Relaxed crystal structures

V5Ga3 (I4/mcm), relaxed in r2SCAN:
{"group": "I4/mcm", "cell": {"a": 9.738, "c": 4.761}, "sites": [["V", "4b", 0, 0.5, 0.25], ["V", "16k", 0.0747, 0.2272, 0], ["Ga", "4a", 0, 0, 0.25], ["Ga", "8h", 0.1669, 0.6669, 0]]}

Co5Ga3 (Pbam), relaxed in r2SCAN:
{"group": "Pbam", "cell": {"a": 4.935, "b": 9.608, "c": 3.994}, "sites": [["Co", "2a", 0, 0, 0], ["Co", "4g", 0.3622, 0.259, 0], ["Co", "4h", 0.1613, 0.3777, 0.5], ["Ga", "2c", 0, 0.5, 0], ["Ga", "4h", 0.1572, 0.1249, 0.5]]}

Co5Ga3 (P4/mmm), relaxed in r2SCAN:
{"group": "P4/mmm", "cell": {"a": 2.879, "c": 11.288}, "sites": [["Co", "1a", 0, 0, 0], ["Co", "2g", 0, 0, 0.2546], ["Co", "2h", 0.5, 0.5, 0.3698], ["Ga", "2h", 0.5, 0.5, 0.125], ["Ga", "1b", 0, 0, 0.5]]}

Co5Ga3 (Immm), relaxed in r2SCAN:
{"group": "Immm", "cell": {"a": 2.911, "b": 3.974, "c": 16.099}, "sites": [["Co", "2a", 0, 0, 0], ["Co", "4i", 0, 0, 0.2524], ["Co", "4j", 0.5, 0, 0.375], ["Ga", "2c", 0.5, 0.5, 0], ["Ga", "4j", 0.5, 0, 0.1264]]}

Cr5Ga3 (I4/mcm), relaxed in r2SCAN:
{"group": "I4/mcm", "cell": {"a": 9.841, "c": 4.819}, "sites": [["Cr", "4b", 0, 0.5, 0.25], ["Cr", "16k", 0.0759, 0.2325, 0], ["Ga", "4a", 0, 0, 0.25], ["Ga", "8h", 0.1676, 0.6676, 0]]}

Cr5Ga3 (I4/mcm), relaxed in PBEsol:
{"group": "I4/mcm", "cell": {"a": 9.353, "c": 4.624}, "sites": [["Cr", "4b", 0, 0.5, 0.25], ["Cr", "16k", 0.0752, 0.2413, 0], ["Ga", "4a", 0, 0, 0.25], ["Ga", "8h", 0.1696, 0.6696, 0]]}
